Relaxed structures from a DFT study of these cases:
- a 2-atom Pt cluster on bare Si(100), with buckled dimers (p(2×2))
- a single Pt adatom on bare Si(100), with buckled dimers (p(2×2))
- a 3-atom Pt cluster on bare Si(100), with buckled dimers (p(2×2))

They can include metastable forms and reference structures, such as a clean host or a free molecule. Learned potentials proposed many of the starting structures, and made any amorphous part.

A slab (H16PtSi56), relaxed in r2SCAN+rVV10 with the first 32 atoms held:
73
Lattice="10.8715 0 0 0 10.8715 0 0 0 27.7" pbc="T T F"
H 0.814 0.798 2.007
H 6.227 0.815 2
H 1.92 1.904 2.007
H 7.338 1.927 2
H 3.515 3.532 2.007
H 8.969 3.509 2
H 4.622 4.638 2.007
H 10.08 4.621 2
H 6.25 6.233 2.007
H 0.791 6.251 2
H 7.356 7.34 2.007
H 1.903 7.362 2
H 3.533 8.945 2
H 8.951 8.968 2.007
H 4.644 10.056 2
H 10.057 10.074 2.007
Si 0 0 2.928
Si 5.436 0 2.928
Si 2.718 2.718 2.928
Si 8.154 2.718 2.928
Si 0 5.436 2.928
Si 5.436 5.436 2.928
Si 2.718 8.154 2.928
Si 8.154 8.154 2.928
Si 4.077 1.359 4.287
Si 9.513 1.359 4.287
Si 1.359 4.077 4.287
Si 6.795 4.077 4.287
Si 4.077 6.795 4.287
Si 9.513 6.795 4.287
Si 1.359 9.513 4.287
Si 6.795 9.513 4.287
Si 5.484 2.672 5.622
Si 10.831 2.769 5.65
Si 2.705 5.449 5.647
Si 8.173 5.435 5.646
Si 5.386 8.193 5.644
Si 8.156 10.866 5.633
Si 0.048 8.117 5.665
Si 2.707 10.856 5.661
Si 1.284 1.352 6.933
Si 4.086 4.035 6.877
Si 6.767 6.805 6.903
Si 9.515 9.48 6.938
Si 6.825 1.331 7.04
Si 9.555 4.165 7.1
Si 1.395 6.784 7.117
Si 4.032 9.504 7.094
Si 2.709 2.699 8.196
Si 5.415 5.408 8.201
Si 8.132 8.127 8.252
Si 10.813 10.856 8.321
Si 8.213 2.724 8.381
Si 5.444 10.843 8.43
Si 0.067 5.473 8.583
Si 2.714 8.13 8.568
Si 4.078 1.435 9.661
Si 6.753 4.134 9.676
Si 6.787 9.383 9.699
Si 9.791 1.585 9.771
Si 1.518 3.954 9.795
Si 4.288 6.772 9.807
Si 9.555 7.015 9.831
Si 1.175 9.494 9.842
Si 2.035 0.679 10.489
Si 7.5 6.188 10.505
Pt 7.498 1.872 10.563
Si 3.64 4.66 10.609
Si 8.583 10.54 10.666
Si 5.201 2.933 11.126
Si 5.917 7.76 11.224
Si 0.577 2.336 11.273
Si 10.254 8.811 11.288

A slab (H16PtSi56), relaxed in r2SCAN+rVV10 with the first 32 atoms held:
73
Lattice="10.8715 0 0 0 10.8715 0 0 0 27.7" pbc="T T F"
H 0.814 0.798 2.007
H 6.227 0.815 2
H 1.92 1.904 2.007
H 7.338 1.927 2
H 3.515 3.532 2.007
H 8.969 3.509 2
H 4.622 4.638 2.007
H 10.08 4.621 2
H 6.25 6.233 2.007
H 0.791 6.251 2
H 7.356 7.34 2.007
H 1.903 7.362 2
H 3.533 8.945 2
H 8.951 8.968 2.007
H 4.644 10.056 2
H 10.057 10.074 2.007
Si 0 0 2.928
Si 5.436 0 2.928
Si 2.718 2.718 2.928
Si 8.154 2.718 2.928
Si 0 5.436 2.928
Si 5.436 5.436 2.928
Si 2.718 8.154 2.928
Si 8.154 8.154 2.928
Si 4.077 1.359 4.287
Si 9.513 1.359 4.287
Si 1.359 4.077 4.287
Si 6.795 4.077 4.287
Si 4.077 6.795 4.287
Si 9.513 6.795 4.287
Si 1.359 9.513 4.287
Si 6.795 9.513 4.287
Si 5.48 2.667 5.64
Si 10.845 2.755 5.64
Si 2.713 5.439 5.648
Si 8.151 5.437 5.636
Si 0.045 8.113 5.645
Si 8.149 0.004 5.655
Si 5.388 8.206 5.653
Si 2.726 10.86 5.663
Si 1.362 1.401 6.934
Si 4.119 4.061 6.903
Si 6.776 6.828 6.912
Si 9.547 9.495 6.922
Si 9.48 4.087 7.045
Si 6.798 1.323 7.093
Si 1.382 6.774 7.086
Si 4.046 9.525 7.125
Si 5.452 5.437 8.228
Si 0.016 0.018 8.257
Si 2.762 2.748 8.269
Si 8.152 8.171 8.255
Si 10.818 5.455 8.442
Si 5.41 0.019 8.54
Si 8.16 2.708 8.453
Si 2.725 8.108 8.534
Si 1.139 3.79 9.591
Si 9.537 1.277 9.742
Si 6.703 4.067 9.709
Si 4.109 1.563 9.847
Si 4.214 6.695 9.763
Si 9.526 6.945 9.767
Si 6.711 9.326 9.791
Si 1.234 9.492 9.77
Si 2.066 0.652 10.514
Si 7.469 6.133 10.464
Si 8.763 10.094 10.473
Si 0.366 2.146 11.127
Si 3.591 4.822 11.072
Si 5.852 7.646 11.228
Si 10.421 8.601 11.231
Si 5.224 3.127 11.283
Pt 1.608 4.107 11.785

A slab (H16PtSi56), relaxed in r2SCAN+rVV10 with the first 32 atoms held:
73
Lattice="10.8715 0 0 0 10.8715 0 0 0 27.7" pbc="T T F"
H 0.814 0.798 2.007
H 6.227 0.815 2
H 1.92 1.904 2.007
H 7.338 1.927 2
H 3.515 3.532 2.007
H 8.969 3.509 2
H 4.622 4.638 2.007
H 10.08 4.621 2
H 6.25 6.233 2.007
H 0.791 6.251 2
H 7.356 7.34 2.007
H 1.903 7.362 2
H 3.533 8.945 2
H 8.951 8.968 2.007
H 4.644 10.056 2
H 10.057 10.074 2.007
Si 0 0 2.928
Si 5.436 0 2.928
Si 2.718 2.718 2.928
Si 8.154 2.718 2.928
Si 0 5.436 2.928
Si 5.436 5.436 2.928
Si 2.718 8.154 2.928
Si 8.154 8.154 2.928
Si 4.077 1.359 4.287
Si 9.513 1.359 4.287
Si 1.359 4.077 4.287
Si 6.795 4.077 4.287
Si 4.077 6.795 4.287
Si 9.513 6.795 4.287
Si 1.359 9.513 4.287
Si 6.795 9.513 4.287
Si 8.149 0.013 5.644
Si 5.479 2.699 5.649
Si 10.833 2.738 5.641
Si 8.161 5.412 5.634
Si 2.724 5.451 5.65
Si 0.056 8.118 5.647
Si 5.382 8.195 5.641
Si 2.707 10.863 5.639
Si 1.323 1.355 6.935
Si 4.118 4.089 6.943
Si 6.762 6.793 6.885
Si 9.559 9.514 6.911
Si 6.816 1.358 7.08
Si 9.486 4.067 7.071
Si 1.411 6.789 7.1
Si 4.014 9.522 7.079
Si 8.152 8.148 8.145
Si 2.716 2.723 8.215
Si 10.845 0.007 8.323
Si 5.445 5.487 8.318
Si 5.364 0.041 8.413
Si 0.046 5.383 8.422
Si 8.16 2.711 8.521
Si 2.725 8.159 8.575
Si 6.793 9.441 9.532
Si 9.487 6.817 9.595
Si 4.036 1.497 9.746
Si 1.389 3.938 9.747
Si 9.664 1.405 9.842
Si 6.621 4.006 9.806
Si 4.237 6.841 9.913
Si 1.227 9.52 9.871
Si 7.487 6.046 10.446
Si 1.973 0.747 10.524
Si 3.445 4.739 10.505
Si 8.621 10.329 10.608
Si 10.142 8.629 10.888
Si 6.132 7.81 11.108
Si 4.959 3.112 11.242
Si 0.453 2.352 11.266
Pt 8.135 8.653 12.169

A slab (H16PtSi56), relaxed in r2SCAN+rVV10 with the first 32 atoms held:
73
Lattice="10.8715 0 0 0 10.8715 0 0 0 27.7" pbc="T T F"
H 0.814 0.798 2.007
H 6.227 0.815 2
H 1.92 1.904 2.007
H 7.338 1.927 2
H 3.515 3.532 2.007
H 8.969 3.509 2
H 4.622 4.638 2.007
H 10.08 4.621 2
H 6.25 6.233 2.007
H 0.791 6.251 2
H 7.356 7.34 2.007
H 1.903 7.362 2
H 3.533 8.945 2
H 8.951 8.968 2.007
H 4.644 10.056 2
H 10.057 10.074 2.007
Si 0 0 2.928
Si 5.436 0 2.928
Si 2.718 2.718 2.928
Si 8.154 2.718 2.928
Si 0 5.436 2.928
Si 5.436 5.436 2.928
Si 2.718 8.154 2.928
Si 8.154 8.154 2.928
Si 4.077 1.359 4.287
Si 9.513 1.359 4.287
Si 1.359 4.077 4.287
Si 6.795 4.077 4.287
Si 4.077 6.795 4.287
Si 9.513 6.795 4.287
Si 1.359 9.513 4.287
Si 6.795 9.513 4.287
Si 8.158 0 5.63
Si 5.479 2.671 5.619
Si 10.835 2.768 5.645
Si 2.699 5.455 5.644
Si 2.725 10.85 5.643
Si 8.173 5.443 5.656
Si 0.035 8.107 5.662
Si 5.388 8.195 5.651
Si 1.357 1.386 6.901
Si 4.115 4.073 6.872
Si 6.811 6.867 6.929
Si 9.543 9.512 6.936
Si 6.822 1.332 7.04
Si 9.525 4.123 7.101
Si 1.368 6.763 7.124
Si 3.991 9.472 7.11
Si 0.032 0.017 8.241
Si 2.741 2.75 8.202
Si 5.462 5.441 8.183
Si 8.166 8.215 8.321
Si 8.182 2.711 8.431
Si 5.429 10.824 8.387
Si 0.021 5.445 8.582
Si 2.682 8.088 8.589
Si 9.628 1.337 9.689
Si 4.025 1.439 9.698
Si 6.726 4.092 9.661
Si 1.364 3.846 9.824
Si 4.191 6.598 9.777
Si 6.56 9.219 9.78
Si 1.151 9.498 9.828
Si 9.532 6.996 9.858
Si 1.965 0.688 10.517
Si 7.473 6.137 10.495
Pt 6.256 0.644 10.564
Si 3.496 4.461 10.611
Si 8.472 10.423 10.673
Si 0.358 2.226 11.221
Si 5.261 2.959 11.153
Si 5.791 7.557 11.264
Si 10.223 8.795 11.273

A slab (H16PtSi56), relaxed in PBEsol with the first 32 atoms held:
73
Lattice="10.8715 0 0 0 10.8715 0 0 0 27.7" pbc="T T F"
H 0.814 0.798 2.007
H 6.227 0.815 2
H 1.92 1.904 2.007
H 7.338 1.927 2
H 3.515 3.532 2.007
H 8.969 3.509 2
H 4.622 4.638 2.007
H 10.08 4.621 2
H 6.25 6.233 2.007
H 0.791 6.251 2
H 7.356 7.34 2.007
H 1.903 7.362 2
H 3.533 8.945 2
H 8.951 8.968 2.007
H 4.644 10.056 2
H 10.057 10.074 2.007
Si 0 0 2.928
Si 5.436 0 2.928
Si 2.718 2.718 2.928
Si 8.154 2.718 2.928
Si 0 5.436 2.928
Si 5.436 5.436 2.928
Si 2.718 8.154 2.928
Si 8.154 8.154 2.928
Si 4.077 1.359 4.287
Si 9.513 1.359 4.287
Si 1.359 4.077 4.287
Si 6.795 4.077 4.287
Si 4.077 6.795 4.287
Si 9.513 6.795 4.287
Si 1.359 9.513 4.287
Si 6.795 9.513 4.287
Si 5.479 2.669 5.61
Si 10.833 2.772 5.644
Si 2.696 5.458 5.636
Si 2.724 10.849 5.64
Si 8.162 10.868 5.625
Si 8.173 5.448 5.656
Si 0.034 8.103 5.661
Si 5.389 8.195 5.652
Si 1.366 1.396 6.897
Si 4.125 4.085 6.854
Si 6.831 6.89 6.938
Si 9.549 9.517 6.935
Si 6.822 1.331 7.021
Si 9.522 4.126 7.097
Si 1.364 6.756 7.117
Si 3.975 9.457 7.102
Si 0.045 0.021 8.235
Si 2.748 2.774 8.191
Si 5.481 5.441 8.164
Si 8.174 8.242 8.349
Si 5.413 10.828 8.344
Si 8.171 2.71 8.411
Si 0.02 5.441 8.578
Si 2.679 8.069 8.584
Si 9.603 1.323 9.657
Si 4.03 1.466 9.691
Si 6.725 4.085 9.65
Si 4.177 6.545 9.745
Si 1.324 3.81 9.821
Si 6.483 9.198 9.769
Si 1.151 9.487 9.816
Si 9.559 7.012 9.859
Si 7.476 6.158 10.424
Si 1.945 0.707 10.454
Pt 6.226 0.673 10.493
Si 3.515 4.337 10.523
Si 8.435 10.385 10.597
Si 0.315 2.196 11.228
Si 5.33 2.948 11.23
Si 5.763 7.511 11.259
Si 10.218 8.816 11.284

A slab (H16PtSi56), relaxed in rev-vdW-DF2 with the first 32 atoms held:
73
Lattice="10.8715 0 0 0 10.8715 0 0 0 27.7" pbc="T T F"
H 0.814 0.798 2.007
H 6.227 0.815 2
H 1.92 1.904 2.007
H 7.338 1.927 2
H 3.515 3.532 2.007
H 8.969 3.509 2
H 4.622 4.638 2.007
H 10.08 4.621 2
H 6.25 6.233 2.007
H 0.791 6.251 2
H 7.356 7.34 2.007
H 1.903 7.362 2
H 3.533 8.945 2
H 8.951 8.968 2.007
H 4.644 10.056 2
H 10.057 10.074 2.007
Si 0 0 2.928
Si 5.436 0 2.928
Si 2.718 2.718 2.928
Si 8.154 2.718 2.928
Si 0 5.436 2.928
Si 5.436 5.436 2.928
Si 2.718 8.154 2.928
Si 8.154 8.154 2.928
Si 4.077 1.359 4.287
Si 9.513 1.359 4.287
Si 1.359 4.077 4.287
Si 6.795 4.077 4.287
Si 4.077 6.795 4.287
Si 9.513 6.795 4.287
Si 1.359 9.513 4.287
Si 6.795 9.513 4.287
Si 8.158 -0.001 5.641
Si 5.478 2.671 5.632
Si 10.836 2.766 5.656
Si 8.173 5.444 5.666
Si 2.7 5.455 5.652
Si 0.035 8.105 5.673
Si 5.392 8.193 5.663
Si 2.725 10.85 5.65
Si 1.364 1.388 6.922
Si 4.119 4.079 6.894
Si 6.821 6.874 6.957
Si 9.547 9.516 6.957
Si 6.82 1.329 7.06
Si 9.521 4.118 7.117
Si 1.368 6.76 7.14
Si 3.988 9.469 7.12
Si 2.744 2.756 8.232
Si 5.47 5.444 8.214
Si 0.041 0.017 8.269
Si 8.178 8.223 8.362
Si 5.423 10.822 8.412
Si 8.179 2.704 8.458
Si 0.018 5.439 8.602
Si 2.685 8.086 8.61
Si 9.627 1.331 9.723
Si 4.029 1.44 9.736
Si 6.728 4.085 9.7
Si 4.192 6.596 9.811
Si 6.53 9.205 9.816
Si 1.344 3.833 9.859
Si 9.548 6.996 9.899
Si 1.153 9.487 9.864
Si 7.479 6.135 10.538
Si 1.962 0.69 10.562
Pt 6.282 0.654 10.615
Si 3.486 4.452 10.647
Si 8.483 10.398 10.706
Si 5.276 2.958 11.231
Si 0.334 2.23 11.302
Si 5.776 7.555 11.344
Si 10.255 8.767 11.372

A slab (H16Pt2Si56), relaxed in r2SCAN+rVV10 with the first 32 atoms held:
74
Lattice="10.8715 0 0 0 10.8715 0 0 0 27.7" pbc="T T F"
H 0.814 0.798 2.007
H 6.227 0.815 2
H 1.92 1.904 2.007
H 7.338 1.927 2
H 3.515 3.532 2.007
H 8.969 3.509 2
H 4.622 4.638 2.007
H 10.08 4.621 2
H 6.25 6.233 2.007
H 0.791 6.251 2
H 7.356 7.34 2.007
H 1.903 7.362 2
H 3.533 8.945 2
H 8.951 8.968 2.007
H 4.644 10.056 2
H 10.057 10.074 2.007
Si 0 0 2.928
Si 5.436 0 2.928
Si 2.718 2.718 2.928
Si 8.154 2.718 2.928
Si 0 5.436 2.928
Si 5.436 5.436 2.928
Si 2.718 8.154 2.928
Si 8.154 8.154 2.928
Si 4.077 1.359 4.287
Si 9.513 1.359 4.287
Si 1.359 4.077 4.287
Si 6.795 4.077 4.287
Si 4.077 6.795 4.287
Si 9.513 6.795 4.287
Si 1.359 9.513 4.287
Si 6.795 9.513 4.287
Si 8.162 0.013 5.638
Si 5.454 2.722 5.638
Si 10.833 2.747 5.65
Si 8.179 5.401 5.65
Si 2.693 5.47 5.65
Si 0.039 8.124 5.65
Si 5.419 8.15 5.638
Si 2.71 10.858 5.638
Si 1.322 1.36 6.936
Si 4.079 4.11 6.936
Si 6.793 6.762 6.936
Si 9.55 9.511 6.936
Si 6.843 1.404 7.02
Si 4.029 9.468 7.02
Si 9.515 4.082 7.117
Si 1.358 6.79 7.117
Si 5.437 0 8.238
Si 2.658 2.778 8.206
Si 8.215 8.093 8.206
Si 0.001 -0.001 8.316
Si 5.437 5.435 8.314
Si 8.162 2.725 8.529
Si 0.001 5.436 8.539
Si 2.711 8.146 8.529
Si 4.035 1.402 9.458
Si 6.838 9.47 9.459
Si 9.561 1.283 9.818
Si 1.431 4.005 9.802
Si 6.72 4.125 9.817
Si 4.154 6.747 9.817
Si 9.442 6.867 9.802
Si 1.312 9.588 9.818
Si 2.336 0.531 10.906
Si 0.574 2.143 10.946
Si 4.905 3.102 10.905
Si 3.294 4.863 10.945
Si 7.58 6.008 10.945
Si 5.969 7.77 10.906
Si 10.3 8.728 10.947
Si 8.538 10.34 10.907
Pt 4.536 0.901 11.71
Pt 6.337 9.97 11.711

A slab (H16Pt2Si56), relaxed in PBEsol with the first 32 atoms held:
74
Lattice="10.8715 0 0 0 10.8715 0 0 0 27.7" pbc="T T F"
H 0.814 0.798 2.007
H 6.227 0.815 2
H 1.92 1.904 2.007
H 7.338 1.927 2
H 3.515 3.532 2.007
H 8.969 3.509 2
H 4.622 4.638 2.007
H 10.08 4.621 2
H 6.25 6.233 2.007
H 0.791 6.251 2
H 7.356 7.34 2.007
H 1.903 7.362 2
H 3.533 8.945 2
H 8.951 8.968 2.007
H 4.644 10.056 2
H 10.057 10.074 2.007
Si 0 0 2.928
Si 5.436 0 2.928
Si 2.718 2.718 2.928
Si 8.154 2.718 2.928
Si 0 5.436 2.928
Si 5.436 5.436 2.928
Si 2.718 8.154 2.928
Si 8.154 8.154 2.928
Si 4.077 1.359 4.287
Si 9.513 1.359 4.287
Si 1.359 4.077 4.287
Si 6.795 4.077 4.287
Si 4.077 6.795 4.287
Si 9.513 6.795 4.287
Si 1.359 9.513 4.287
Si 6.795 9.513 4.287
Si 8.158 0.018 5.633
Si 5.457 2.716 5.645
Si 10.826 2.746 5.646
Si 8.169 5.405 5.641
Si 2.702 5.472 5.649
Si 0.04 8.126 5.649
Si 5.415 8.155 5.627
Si 2.708 10.869 5.63
Si 1.311 1.353 6.935
Si 4.073 4.096 6.942
Si 6.771 6.759 6.922
Si 9.555 9.527 6.926
Si 6.852 1.401 7.036
Si 4.04 9.49 7.001
Si 9.501 4.088 7.097
Si 1.365 6.792 7.11
Si 2.629 2.789 8.208
Si 8.178 8.123 8.165
Si 10.831 0.02 8.342
Si 5.432 5.429 8.33
Si 5.447 10.859 8.257
Si 8.205 2.709 8.534
Si 0.022 5.405 8.504
Si 2.714 8.185 8.492
Si 4.056 1.449 9.431
Si 6.848 9.464 9.503
Si 9.478 6.892 9.719
Si 1.275 3.866 9.833
Si 6.734 4.081 9.826
Si 4.152 6.813 9.8
Si 1.418 9.687 9.823
Si 9.671 1.375 9.873
Si 3.301 4.767 10.493
Si 7.421 6.185 10.541
Si 10.186 8.976 10.527
Si 2.223 0.772 10.863
Si 4.901 3.124 10.939
Si 8.482 10.503 10.949
Si 5.878 7.841 11.037
Si 0.409 2.291 11.406
Pt 4.441 0.945 11.699
Pt 6.297 10.045 11.725

A slab (H16Pt2Si56), relaxed in rev-vdW-DF2 with the first 32 atoms held:
74
Lattice="10.8715 0 0 0 10.8715 0 0 0 27.7" pbc="T T F"
H 0.814 0.798 2.007
H 6.227 0.815 2
H 1.92 1.904 2.007
H 7.338 1.927 2
H 3.515 3.532 2.007
H 8.969 3.509 2
H 4.622 4.638 2.007
H 10.08 4.621 2
H 6.25 6.233 2.007
H 0.791 6.251 2
H 7.356 7.34 2.007
H 1.903 7.362 2
H 3.533 8.945 2
H 8.951 8.968 2.007
H 4.644 10.056 2
H 10.057 10.074 2.007
Si 0 0 2.928
Si 5.436 0 2.928
Si 2.718 2.718 2.928
Si 8.154 2.718 2.928
Si 0 5.436 2.928
Si 5.436 5.436 2.928
Si 2.718 8.154 2.928
Si 8.154 8.154 2.928
Si 4.077 1.359 4.287
Si 9.513 1.359 4.287
Si 1.359 4.077 4.287
Si 6.795 4.077 4.287
Si 4.077 6.795 4.287
Si 9.513 6.795 4.287
Si 1.359 9.513 4.287
Si 6.795 9.513 4.287
Si 5.451 2.725 5.648
Si 5.421 8.147 5.648
Si 8.164 0.012 5.65
Si 10.831 2.746 5.659
Si 8.181 5.398 5.659
Si 2.691 5.474 5.659
Si 0.041 8.126 5.659
Si 2.708 10.86 5.65
Si 1.316 1.361 6.959
Si 6.841 1.405 7.038
Si 4.078 4.118 6.956
Si 6.794 6.754 6.955
Si 4.031 9.467 7.037
Si 9.556 9.511 6.959
Si 9.515 4.079 7.137
Si 1.357 6.793 7.137
Si 2.655 2.784 8.228
Si 8.216 8.088 8.227
Si 5.436 0 8.268
Si 0 0 8.361
Si 5.436 5.436 8.352
Si 8.152 2.726 8.559
Si 0 5.436 8.566
Si 2.72 8.145 8.559
Si 4.016 1.395 9.483
Si 6.857 9.477 9.483
Si 1.444 4.027 9.845
Si 9.427 6.844 9.844
Si 9.551 1.294 9.863
Si 6.727 4.132 9.867
Si 4.146 6.74 9.866
Si 1.323 9.579 9.863
Si 4.871 3.132 10.92
Si 6 7.741 10.921
Si 2.317 0.54 10.959
Si 0.573 2.158 10.968
Si 10.296 8.717 10.959
Si 8.554 10.335 10.959
Si 3.269 4.894 11.053
Si 7.602 5.978 11.054
Pt 4.528 0.921 11.76
Pt 6.343 9.952 11.76

A slab (H16Pt3Si56), relaxed in r2SCAN+rVV10 with the first 32 atoms held:
75
Lattice="10.8715 0 0 0 10.8715 0 0 0 27.7" pbc="T T F"
H 0.814 0.798 2.007
H 6.227 0.815 2
H 1.92 1.904 2.007
H 7.338 1.927 2
H 3.515 3.532 2.007
H 8.969 3.509 2
H 4.622 4.638 2.007
H 10.08 4.621 2
H 6.25 6.233 2.007
H 0.791 6.251 2
H 7.356 7.34 2.007
H 1.903 7.362 2
H 3.533 8.945 2
H 8.951 8.968 2.007
H 4.644 10.056 2
H 10.057 10.074 2.007
Si 0 0 2.928
Si 5.436 0 2.928
Si 2.718 2.718 2.928
Si 8.154 2.718 2.928
Si 0 5.436 2.928
Si 5.436 5.436 2.928
Si 2.718 8.154 2.928
Si 8.154 8.154 2.928
Si 4.077 1.359 4.287
Si 9.513 1.359 4.287
Si 1.359 4.077 4.287
Si 6.795 4.077 4.287
Si 4.077 6.795 4.287
Si 9.513 6.795 4.287
Si 1.359 9.513 4.287
Si 6.795 9.513 4.287
Si 5.495 2.673 5.643
Si 10.838 2.734 5.639
Si 2.716 5.438 5.63
Si 8.131 5.437 5.635
Si 0.027 8.149 5.629
Si 2.736 10.842 5.648
Si 8.152 0.014 5.659
Si 5.393 8.198 5.664
Si 1.344 1.335 6.919
Si 4.119 4.059 6.903
Si 9.441 4.058 7.022
Si 1.367 6.795 7.016
Si 6.77 6.828 6.951
Si 9.548 9.524 6.953
Si 6.816 1.335 7.114
Si 4.085 9.568 7.137
Si 2.801 2.628 8.18
Si 0.028 0.004 8.337
Si 5.418 5.437 8.283
Si 10.805 5.445 8.307
Si 8.178 8.175 8.261
Si 8.141 2.721 8.524
Si 2.729 8.114 8.459
Si 5.473 0.015 8.576
Si 1.359 3.957 9.391
Si 9.53 6.854 9.704
Si 9.605 1.367 9.849
Si 4.15 1.572 9.839
Si 6.629 4.062 9.802
Si 4.346 6.93 9.785
Si 6.904 9.421 9.817
Si 1.312 9.538 9.905
Si 7.491 6.104 10.452
Si 2.12 0.737 10.573
Si 3.267 4.888 10.598
Pt 2.067 7.121 10.676
Si 8.934 10.166 10.775
Si 0.509 2.425 11.03
Pt 10.508 8.477 11.1
Si 6.002 7.727 11.244
Si 4.946 3.293 11.291
Pt 1.172 4.656 11.669
Si 0.306 6.689 12.398

A slab (H16Pt3Si56), relaxed in PBEsol with the first 32 atoms held:
75
Lattice="10.8715 0 0 0 10.8715 0 0 0 27.7" pbc="T T F"
H 0.814 0.798 2.007
H 6.227 0.815 2
H 1.92 1.904 2.007
H 7.338 1.927 2
H 3.515 3.532 2.007
H 8.969 3.509 2
H 4.622 4.638 2.007
H 10.08 4.621 2
H 6.25 6.233 2.007
H 0.791 6.251 2
H 7.356 7.34 2.007
H 1.903 7.362 2
H 3.533 8.945 2
H 8.951 8.968 2.007
H 4.644 10.056 2
H 10.057 10.074 2.007
Si 0 0 2.928
Si 5.436 0 2.928
Si 2.718 2.718 2.928
Si 8.154 2.718 2.928
Si 0 5.436 2.928
Si 5.436 5.436 2.928
Si 2.718 8.154 2.928
Si 8.154 8.154 2.928
Si 4.077 1.359 4.287
Si 9.513 1.359 4.287
Si 1.359 4.077 4.287
Si 6.795 4.077 4.287
Si 4.077 6.795 4.287
Si 9.513 6.795 4.287
Si 1.359 9.513 4.287
Si 6.795 9.513 4.287
Si 5.499 2.67 5.64
Si 10.836 2.735 5.637
Si 2.716 5.436 5.624
Si 8.126 5.441 5.634
Si 0.025 8.151 5.625
Si 2.735 10.842 5.643
Si 8.154 0.012 5.656
Si 5.391 8.2 5.663
Si 1.341 1.333 6.914
Si 4.12 4.061 6.895
Si 9.436 4.057 7.014
Si 1.368 6.795 7.001
Si 6.765 6.829 6.955
Si 9.55 9.525 6.951
Si 6.821 1.333 7.107
Si 4.088 9.576 7.13
Si 2.815 2.615 8.167
Si 5.41 5.437 8.285
Si 10.802 5.451 8.287
Si 8.185 8.168 8.258
Si 0.036 10.87 8.338
Si 2.731 8.113 8.433
Si 8.142 2.72 8.516
Si 5.478 0.018 8.567
Si 1.346 3.944 9.351
Si 9.547 6.85 9.703
Si 9.616 1.372 9.837
Si 4.181 1.594 9.829
Si 6.617 4.048 9.788
Si 4.357 6.959 9.775
Si 6.9 9.414 9.801
Si 1.331 9.53 9.892
Si 7.473 6.115 10.386
Si 2.128 0.758 10.498
Si 3.276 4.883 10.525
Pt 2.059 7.104 10.632
Si 8.949 10.152 10.727
Si 0.521 2.424 11.024
Pt 10.524 8.474 11.079
Si 4.942 3.313 11.304
Si 6.012 7.731 11.253
Pt 1.186 4.65 11.629
Si 0.328 6.68 12.374

A slab (H16Pt3Si56), relaxed in rev-vdW-DF2 with the first 32 atoms held:
75
Lattice="10.8715 0 0 0 10.8715 0 0 0 27.7" pbc="T T F"
H 0.814 0.798 2.007
H 6.227 0.815 2
H 1.92 1.904 2.007
H 7.338 1.927 2
H 3.515 3.532 2.007
H 8.969 3.509 2
H 4.622 4.638 2.007
H 10.08 4.621 2
H 6.25 6.233 2.007
H 0.791 6.251 2
H 7.356 7.34 2.007
H 1.903 7.362 2
H 3.533 8.945 2
H 8.951 8.968 2.007
H 4.644 10.056 2
H 10.057 10.074 2.007
Si 0 0 2.928
Si 5.436 0 2.928
Si 2.718 2.718 2.928
Si 8.154 2.718 2.928
Si 0 5.436 2.928
Si 5.436 5.436 2.928
Si 2.718 8.154 2.928
Si 8.154 8.154 2.928
Si 4.077 1.359 4.287
Si 9.513 1.359 4.287
Si 1.359 4.077 4.287
Si 6.795 4.077 4.287
Si 4.077 6.795 4.287
Si 9.513 6.795 4.287
Si 1.359 9.513 4.287
Si 6.795 9.513 4.287
Si 2.715 5.439 5.64
Si 8.131 5.437 5.646
Si 0.026 8.149 5.642
Si 8.151 0.015 5.668
Si 5.494 2.674 5.654
Si 10.839 2.733 5.652
Si 5.394 8.196 5.675
Si 2.733 10.843 5.656
Si 1.345 1.334 6.943
Si 4.117 4.062 6.924
Si 9.447 4.063 7.041
Si 1.37 6.795 7.036
Si 6.77 6.825 6.974
Si 9.544 9.525 6.972
Si 6.817 1.337 7.131
Si 4.085 9.572 7.149
Si 2.809 2.623 8.211
Si 5.417 5.434 8.315
Si 10.813 5.447 8.341
Si 8.175 8.176 8.289
Si 0.021 0.006 8.366
Si 8.141 2.729 8.546
Si 2.731 8.115 8.482
Si 5.471 0.015 8.598
Si 1.357 3.947 9.433
Si 9.536 6.859 9.738
Si 6.629 4.058 9.841
Si 4.356 6.943 9.822
Si 9.596 1.37 9.882
Si 4.171 1.581 9.879
Si 6.888 9.413 9.852
Si 1.311 9.534 9.933
Si 7.491 6.112 10.503
Si 2.129 0.737 10.611
Si 3.277 4.877 10.635
Pt 2.064 7.111 10.733
Si 8.908 10.177 10.835
Si 0.502 2.412 11.097
Pt 10.5 8.484 11.16
Si 5.987 7.741 11.335
Si 4.97 3.282 11.382
Pt 1.177 4.64 11.746
Si 0.32 6.691 12.483
